Crystal record: Hf8Ga2SiGe (P422)

This crystal was modelled from Zr4GaSi (I422; itself a constructed crystal) by replacing Zr by Hf, then replacing 50% of the Si by Ge in an ordered pattern.

Structure relaxed by r2SCAN in our DFT code. Relaxed separately: the hybrid HSE06 (our DFT code), PBEsol (our DFT code) and the machine-learned potential SevenNet-0.

Computing times, on virtual CPUs of a shared Intel Xeon server
Method | k-points | One run
r2SCAN (our DFT code) | 6×5×5 | 3.6 min on 1 CPU
PBEsol (our DFT code) | 6×5×5 | 2.2 min on 1 CPU
TPSS (VASP) | 6×5×5 | not given
HSE06 (our DFT code) | 6×5×5 | 1.9 min on 12 CPUs
SevenNet-0 | n/a | under 1 s on 1 CPU
One run is the wall time to compute the 12-atom cell from scratch, at fixed geometry with those k-points, plus any analysis of its bands, orbitals and charges, which differs between methods.

HSE06 tends to make a metal's bands too wide and its moments too large, so a GGA is often nearer to measurement. The density of states is a broadened average over interpolated bands, and can be 20% or more from the value at the Fermi level itself.

The crystal is tetragonal (P422). Its primitive cell in POSCAR format:
Hf8Ga2SiGe
1.0
0 0 -5.241
0 6.6358 0
6.6358 0 0
Ge Si Ga Hf
1 1 2 8
Direct
0.5 0 0
0 0.5 0.5
0 0 0
0.5 0.5 0.5
0.7539 0.6532 0.1565
0.2461 0.1565 0.6532
0.7539 0.1565 0.3468
0.2461 0.6532 0.8435
0.7539 0.3468 0.8435
0.2461 0.8435 0.3468
0.7539 0.8435 0.6532
0.2461 0.3468 0.1565

At 0 K, r2SCAN finds no imaginary vibration at the zone centre.

Property | r2SCAN | HSE06 | PBEsol | SevenNet-0
Formation energy (eV/atom) | −0.615 | −0.620 | −0.602 | −0.548
Volume per atom (Å³) | 19.23 | 19.46 | 18.80 | 19.49
Bulk modulus (GPa) | n/a | n/a | 135 | 124
Density of states within 0.4 eV of E_F (states/eV per atom) | 0.70 | 0.53 | 0.79 | n/a
Shear modulus (GPa) | n/a | n/a | 82 | 35
Debye temperature from elasticity (K) | n/a | n/a | 320 | 213

It has no band gap in r2SCAN, and the states at the Fermi level are mainly Hf d. It has none in HSE06 either.